Relaxed structures: Mn6CN2

Hydrostatic pressure was applied to Mn6CN2. The atoms and the lattice relaxed at each pressure.

Mn6CN2 (P-31m), spin-polarized, relaxed in SOGGA (VASP):
{"group": "P-31m", "cell": {"a": 4.714, "c": 4.337}, "sites": [["C", "1a", 0, 0, 0], ["Mn", "6k", 0, 0.3406, 0.2455], ["N", "2d", "1/3", "2/3", 0.5]]}

Mn6CN2 (P-31m), spin-polarized, relaxed in LDA (our DFT code) (doubtful):
{"group": "P-31m", "cell": {"a": 4.488, "c": 4.471}, "sites": [["C", "1a", 0, 0, 0], ["Mn", "6k", 0, 0.3563, 0.2301], ["N", "2d", "1/3", "2/3", 0.5]]}

Mn6CN2 (P-31m), spin-polarized, relaxed in HSE06 (our DFT code) (doubtful):
{"group": "P-31m", "cell": {"a": 5.226, "c": 5.031}, "sites": [["C", "1a", 0, 0, 0], ["Mn", "6k", 0, 0.3272, 0.253], ["N", "2d", "1/3", "2/3", 0.5]]}

Mn6CN2 (P-31m), at 5 GPa, spin-polarized, relaxed in PBEsol (VASP):
{"group": "P-31m", "cell": {"a": 4.696, "c": 4.319}, "sites": [["C", "1a", 0, 0, 0], ["Mn", "6k", 0, 0.3409, 0.2447], ["N", "2d", "1/3", "2/3", 0.5]]}

Mn6CN2 (P-31m), at 5 GPa, spin-polarized, relaxed in LDA (our DFT code) (doubtful):
{"group": "P-31m", "cell": {"a": 4.466, "c": 4.453}, "sites": [["C", "1a", 0, 0, 0], ["Mn", "6k", 0, 0.356, 0.2301], ["N", "2d", "1/3", "2/3", 0.5]]}

Mn6CN2 (P-31m), at 5 GPa, spin-polarized, relaxed in r2SCAN (our DFT code) (doubtful):
{"group": "P-31m", "cell": {"a": 4.839, "c": 4.354}, "sites": [["C", "1a", 0, 0, 0], ["Mn", "6k", 0, 0.339, 0.2451], ["N", "2d", "1/3", "2/3", 0.5]]}

Mn6CN2 (P-31m), at 5 GPa, spin-polarized, relaxed in HSE06 (our DFT code) (doubtful):
{"group": "P-31m", "cell": {"a": 4.966, "c": 4.63}, "sites": [["C", "1a", 0, 0, 0], ["Mn", "6k", 0, 0.3303, 0.2449], ["N", "2d", "1/3", "2/3", 0.5]]}

Mn6CN2 (P-31m), at 10 GPa, spin-polarized, relaxed in PBEsol (VASP):
{"group": "P-31m", "cell": {"a": 4.664, "c": 4.299}, "sites": [["C", "1a", 0, 0, 0], ["Mn", "6k", 0, 0.3409, 0.2442], ["N", "2d", "1/3", "2/3", 0.5]]}

Mn6CN2 (P-31m), at 10 GPa, spin-polarized, relaxed in LDA (our DFT code) (doubtful):
{"group": "P-31m", "cell": {"a": 4.445, "c": 4.437}, "sites": [["C", "1a", 0, 0, 0], ["Mn", "6k", 0, 0.3557, 0.23], ["N", "2d", "1/3", "2/3", 0.5]]}

Mn6CN2 (P-31m), at 10 GPa, spin-polarized, relaxed in r2SCAN (our DFT code) (doubtful):
{"group": "P-31m", "cell": {"a": 4.799, "c": 4.325}, "sites": [["C", "1a", 0, 0, 0], ["Mn", "6k", 0, 0.3395, 0.2448], ["N", "2d", "1/3", "2/3", 0.5]]}

Mn6CN2 (P-31m), at 10 GPa, spin-polarized, relaxed in HSE06 (our DFT code) (doubtful):
{"group": "P-31m", "cell": {"a": 4.9, "c": 4.567}, "sites": [["C", "1a", 0, 0, 0], ["Mn", "6k", 0, 0.3313, 0.2438], ["N", "2d", "1/3", "2/3", 0.5]]}

Mn6CN2 (P-31m), at 15 GPa, spin-polarized, relaxed in PBEsol (VASP):
{"group": "P-31m", "cell": {"a": 4.634, "c": 4.28}, "sites": [["C", "1a", 0, 0, 0], ["Mn", "6k", 0, 0.341, 0.2437], ["N", "2d", "1/3", "2/3", 0.5]]}

Mn6CN2 (P-31m), at 15 GPa, spin-polarized, relaxed in SOGGA (VASP):
{"group": "P-31m", "cell": {"a": 4.619, "c": 4.277}, "sites": [["C", "1a", 0, 0, 0], ["Mn", "6k", 0, 0.3407, 0.2438], ["N", "2d", "1/3", "2/3", 0.5]]}

Mn6CN2 (P-31m), at 15 GPa, spin-polarized, relaxed in LDA (our DFT code) (doubtful):
{"group": "P-31m", "cell": {"a": 4.426, "c": 4.423}, "sites": [["C", "1a", 0, 0, 0], ["Mn", "6k", 0, 0.3554, 0.23], ["N", "2d", "1/3", "2/3", 0.5]]}

Mn6CN2 (P-31m), at 15 GPa, spin-polarized, relaxed in r2SCAN (our DFT code) (doubtful):
{"group": "P-31m", "cell": {"a": 4.766, "c": 4.3}, "sites": [["C", "1a", 0, 0, 0], ["Mn", "6k", 0, 0.3398, 0.2445], ["N", "2d", "1/3", "2/3", 0.5]]}

Mn6CN2 (P-31m), at 15 GPa, spin-polarized, relaxed in HSE06 (our DFT code) (doubtful):
{"group": "P-31m", "cell": {"a": 4.847, "c": 4.508}, "sites": [["C", "1a", 0, 0, 0], ["Mn", "6k", 0, 0.3324, 0.2432], ["N", "2d", "1/3", "2/3", 0.5]]}
